Relaxed structures: P63/mmc ScAl3C3(0001) on P63mc GaN(11-20)

6 cells of ScAl3C3(0001) on 2 of GaN(11-20), with [01-10] along [1-100]; the film is strained by +3.4% and −4.8% in the plane and +0.5% along its normal. The learned potential PET-MAD placed the film on the substrate, for up to three pairs of terminations. DFT then relaxed up to 6 Å on each side of the interface, with the rest of the substrate held and the rest of the film rigid, and the same atoms of each slab alone.

The interface (54 Al, 54 C, 48 Ga, 48 N and 18 Sc atoms), relaxed in r2SCAN+rVV10:
222
Lattice="0 5.512 0 -10.3655 0 0 0 0 57.6" pbc="T T F"
N -7.115 0.934 7.146
N -1.933 0.934 7.146
N -9.708 4.575 7.147
N -4.525 4.575 7.147
Ga -5.309 0.725 7.375
Ga -0.126 0.725 7.375
Ga -7.901 4.783 7.373
Ga -2.718 4.783 7.373
N -9.723 1.835 8.733
N -4.54 1.835 8.733
Ga -7.774 1.857 8.695
Ga -2.591 1.857 8.695
N -7.133 3.675 8.733
Ga -5.184 3.653 8.694
N -1.95 3.675 8.733
Ga -0.002 3.653 8.694
N -7.143 0.927 10.323
N -1.96 0.927 10.323
N -9.734 4.583 10.323
N -4.551 4.583 10.323
Ga -5.188 0.911 10.351
Ga -0.005 0.911 10.351
Ga -7.779 4.6 10.351
Ga -2.597 4.6 10.351
N -9.727 1.837 11.918
Ga -7.774 1.837 11.918
N -4.544 1.837 11.918
Ga -2.592 1.837 11.918
N -7.135 3.675 11.918
Ga -5.183 3.675 11.918
N -1.953 3.675 11.918
Ga 0 3.675 11.918
N -7.135 0.919 13.509
Ga -5.183 0.919 13.509
N -1.953 0.919 13.509
Ga 0 0.919 13.509
N -9.727 4.593 13.509
Ga -7.774 4.593 13.509
N -4.544 4.593 13.509
Ga -2.592 4.593 13.509
N -9.727 1.837 15.1
Ga -7.774 1.837 15.1
N -4.544 1.837 15.1
Ga -2.592 1.837 15.1
N -7.135 3.675 15.1
Ga -5.183 3.675 15.1
N -1.953 3.675 15.1
Ga 0 3.675 15.1
N -7.135 0.919 16.691
Ga -5.183 0.919 16.691
N -1.953 0.919 16.691
Ga 0 0.919 16.691
N -9.727 4.593 16.691
Ga -7.774 4.593 16.691
N -4.544 4.593 16.691
Ga -2.592 4.593 16.691
N -9.727 1.837 18.282
Ga -7.774 1.837 18.282
N -4.544 1.837 18.282
Ga -2.592 1.837 18.282
N -7.135 3.675 18.282
Ga -5.183 3.675 18.282
N -1.953 3.675 18.282
Ga 0 3.675 18.282
Ga -5.183 0.916 19.842
N -7.137 0.926 19.868
N -1.953 0.917 19.891
Ga -0.009 0.903 19.857
N -9.723 4.581 19.878
Ga -7.768 4.603 19.859
N -4.548 4.594 19.889
Ga -2.598 4.592 19.876
N -9.745 1.804 21.438
N -4.505 1.855 21.374
N -7.116 3.683 21.425
Ga -2.564 1.831 21.522
Ga -7.794 1.86 21.455
Ga -0.012 3.642 21.452
Ga -5.164 3.674 21.509
N -1.959 3.682 21.462
Ga -5.194 0.914 22.879
Ga -10.347 0.837 23.038
N -7.115 0.969 23.027
Ga -7.74 4.636 22.98
N -9.703 4.515 23.081
Ga -2.603 4.597 23.071
N -1.944 0.927 23.193
N -4.557 4.606 23.163
N -4.608 1.88 24.372
N -9.523 1.653 24.544
Ga -0.014 3.293 24.5
N -1.87 3.67 24.581
N -7.195 3.896 24.626
Ga -7.647 2.058 24.66
Ga -2.773 1.999 24.812
Ga -5.317 3.52 24.821
Sc -5.09 0.392 25.762
Sc -8.577 5.365 25.878
Sc -1.527 5.311 26.021
C -6.904 1.102 26.753
C -3.231 1.076 26.84
C -5.037 3.965 26.906
C -10.276 0.956 27.282
C -8.531 3.897 27.431
C -1.634 3.91 27.557
Al -8.577 1.976 27.745
Al -5.021 2.17 27.728
Al -1.579 1.985 27.774
Al -6.741 4.659 27.754
Al -3.403 4.688 27.822
Al -10.239 4.63 27.986
Al -10.255 1.068 29.723
C -5.066 1.983 29.742
Al -8.513 3.847 29.709
Al -1.629 3.86 29.696
C -8.508 1.927 29.826
C -1.628 1.931 29.849
C -6.763 4.728 29.793
C -3.391 4.735 29.839
Al -6.8 1.116 29.936
C -10.243 4.674 29.944
Al -3.333 1.12 29.967
Al -5.074 3.883 30.031
Al -8.525 1.97 31.859
Al -5.07 1.97 31.859
Al -1.615 1.97 31.859
Al -10.253 4.726 31.859
Al -6.798 4.726 31.859
Al -3.342 4.726 31.859
C -10.252 1.084 32.572
C -6.797 1.084 32.572
C -3.342 1.084 32.572
C -8.525 3.84 32.572
C -5.069 3.84 32.572
C -1.614 3.84 32.572
Sc -8.524 0.127 34.039
Sc -5.069 0.127 34.039
Sc -1.614 0.127 34.039
Sc -10.252 2.882 34.039
Sc -6.796 2.882 34.039
Sc -3.341 2.882 34.039
C -8.524 1.924 35.505
C -5.069 1.924 35.505
C -1.614 1.924 35.505
C -10.252 4.681 35.505
C -6.797 4.681 35.505
C -3.342 4.681 35.505
Al -10.252 1.038 36.219
Al -6.797 1.038 36.219
Al -3.342 1.038 36.219
Al -8.525 3.794 36.219
Al -5.069 3.794 36.219
Al -1.614 3.794 36.219
C -10.252 1.055 38.232
C -6.797 1.055 38.232
C -3.342 1.055 38.232
Al -8.525 1.899 38.233
Al -5.07 1.899 38.233
Al -1.615 1.899 38.233
C -8.525 3.811 38.232
C -5.069 3.811 38.232
C -1.614 3.811 38.232
Al -10.253 4.655 38.233
Al -6.798 4.655 38.233
Al -3.343 4.655 38.233
Al -10.253 1.038 40.246
Al -6.798 1.038 40.246
Al -3.343 1.038 40.246
Al -8.525 3.794 40.246
Al -5.07 3.794 40.246
Al -1.615 3.794 40.246
C -8.525 1.924 40.959
C -5.07 1.924 40.959
C -1.615 1.924 40.959
C -10.253 4.68 40.959
C -6.798 4.68 40.959
C -3.343 4.68 40.959
Sc -8.525 0.127 42.426
Sc -5.07 0.127 42.426
Sc -1.615 0.127 42.426
Sc -10.252 2.883 42.426
Sc -6.797 2.883 42.426
Sc -3.342 2.883 42.426
C -10.253 1.084 43.892
C -6.798 1.084 43.892
C -3.343 1.084 43.892
C -8.525 3.84 43.892
C -5.07 3.84 43.892
C -1.615 3.84 43.892
Al -8.526 1.97 44.606
Al -5.071 1.97 44.606
Al -1.615 1.97 44.606
Al -10.253 4.726 44.606
Al -6.798 4.726 44.606
Al -3.343 4.726 44.606
C -8.527 1.961 46.576
C -5.072 1.961 46.576
C -1.616 1.961 46.576
Al -8.528 3.869 46.565
Al -5.073 3.869 46.565
Al -1.617 3.869 46.565
Al -10.255 1.104 46.725
Al -6.799 1.104 46.725
Al -3.344 1.104 46.725
C -10.255 4.699 46.663
C -6.8 4.699 46.663
C -3.345 4.699 46.663
Al -8.526 1.92 48.553
Al -5.071 1.92 48.553
Al -1.616 1.92 48.553
Al -10.255 4.788 48.782
Al -6.8 4.788 48.782
Al -3.345 4.788 48.782
C -10.253 1.186 49.081
C -6.798 1.186 49.081
C -3.343 1.186 49.081
C -8.525 3.729 49.522
C -5.07 3.729 49.522
C -1.615 3.729 49.522
Sc -10.254 2.711 50.491
Sc -6.799 2.711 50.491
Sc -3.344 2.711 50.491

The strained slab of P63/mmc ScAl3C3(0001) alone (54 Al, 54 C and 18 Sc atoms), relaxed in r2SCAN+rVV10:
126
Lattice="0 5.512 0 -10.3655 0 0 0 0 38.4" pbc="T T F"
Sc -8.496 5.493 6.942
Sc -5.041 5.493 6.942
Sc -1.586 5.493 6.942
C -10.224 0.98 7.889
C -6.768 0.98 7.889
C -3.313 0.98 7.889
C -8.496 3.926 8.321
C -5.041 3.926 8.322
C -1.586 3.926 8.322
Al -8.496 2.029 8.672
Al -5.041 2.029 8.672
Al -1.586 2.029 8.672
Al -10.223 4.66 8.864
Al -6.769 4.661 8.864
Al -3.313 4.661 8.864
Al -8.496 3.862 10.706
Al -5.041 3.862 10.706
Al -1.585 3.862 10.706
C -8.496 1.94 10.764
C -5.04 1.94 10.764
C -1.585 1.94 10.764
Al -10.223 1.105 10.883
Al -6.768 1.105 10.883
Al -3.313 1.105 10.883
C -10.223 4.715 10.852
C -6.768 4.716 10.852
C -3.313 4.716 10.852
Al -8.496 1.973 12.827
Al -5.04 1.973 12.827
Al -1.585 1.973 12.827
Al -10.223 4.729 12.827
Al -6.768 4.729 12.827
Al -3.313 4.729 12.827
C -10.223 1.087 13.539
C -6.767 1.087 13.539
C -3.312 1.087 13.539
C -8.495 3.843 13.539
C -5.04 3.843 13.539
C -1.585 3.843 13.539
Sc -8.495 0.129 15.006
Sc -5.039 0.129 15.006
Sc -1.584 0.129 15.006
Sc -10.222 2.885 15.006
Sc -6.767 2.885 15.006
Sc -3.312 2.885 15.006
C -8.495 1.927 16.472
C -5.04 1.927 16.472
C -1.584 1.927 16.472
C -10.222 4.683 16.472
C -6.767 4.683 16.472
C -3.312 4.683 16.472
Al -10.223 1.041 17.187
Al -6.767 1.041 17.187
Al -3.312 1.041 17.187
Al -8.495 3.797 17.187
Al -5.04 3.797 17.187
Al -1.585 3.797 17.187
C -10.223 1.057 19.2
C -6.768 1.057 19.2
C -3.312 1.057 19.2
Al -8.496 1.902 19.201
Al -5.041 1.902 19.201
Al -1.585 1.902 19.201
C -8.495 3.813 19.2
C -5.04 3.813 19.2
C -1.585 3.813 19.2
Al -10.223 4.658 19.201
Al -6.768 4.658 19.201
Al -3.313 4.658 19.201
Al -10.223 1.041 21.214
Al -6.768 1.041 21.214
Al -3.313 1.041 21.214
Al -8.496 3.797 21.214
Al -5.041 3.797 21.214
Al -1.585 3.797 21.214
C -8.496 1.927 21.927
C -5.041 1.927 21.927
C -1.585 1.927 21.927
C -10.223 4.683 21.927
C -6.768 4.683 21.927
C -3.313 4.683 21.927
Sc -8.495 0.13 23.394
Sc -5.04 0.13 23.394
Sc -1.585 0.13 23.394
Sc -10.223 2.886 23.394
Sc -6.768 2.886 23.394
Sc -3.313 2.886 23.394
C -10.223 1.087 24.86
C -6.768 1.087 24.86
C -3.313 1.087 24.86
C -8.496 3.842 24.86
C -5.041 3.842 24.86
C -1.585 3.842 24.86
Al -8.496 1.973 25.573
Al -5.041 1.973 25.573
Al -1.586 1.973 25.573
Al -10.224 4.729 25.573
Al -6.769 4.729 25.573
Al -3.313 4.729 25.573
C -8.497 1.963 27.544
C -5.042 1.963 27.544
C -1.587 1.963 27.544
Al -8.498 3.872 27.533
Al -5.043 3.872 27.533
Al -1.588 3.872 27.533
C -10.225 4.701 27.631
C -6.77 4.701 27.631
C -3.315 4.701 27.631
Al -10.225 1.106 27.693
Al -6.77 1.106 27.693
Al -3.315 1.106 27.693
Al -8.497 1.923 29.521
Al -5.042 1.923 29.521
Al -1.587 1.923 29.521
Al -10.226 4.79 29.75
Al -6.771 4.79 29.75
Al -3.315 4.79 29.75
C -10.224 1.188 30.049
C -6.768 1.188 30.049
C -3.313 1.188 30.049
C -8.496 3.732 30.49
C -5.04 3.732 30.49
C -1.585 3.732 30.49
Sc -10.225 2.713 31.459
Sc -6.77 2.713 31.459
Sc -3.315 2.713 31.459
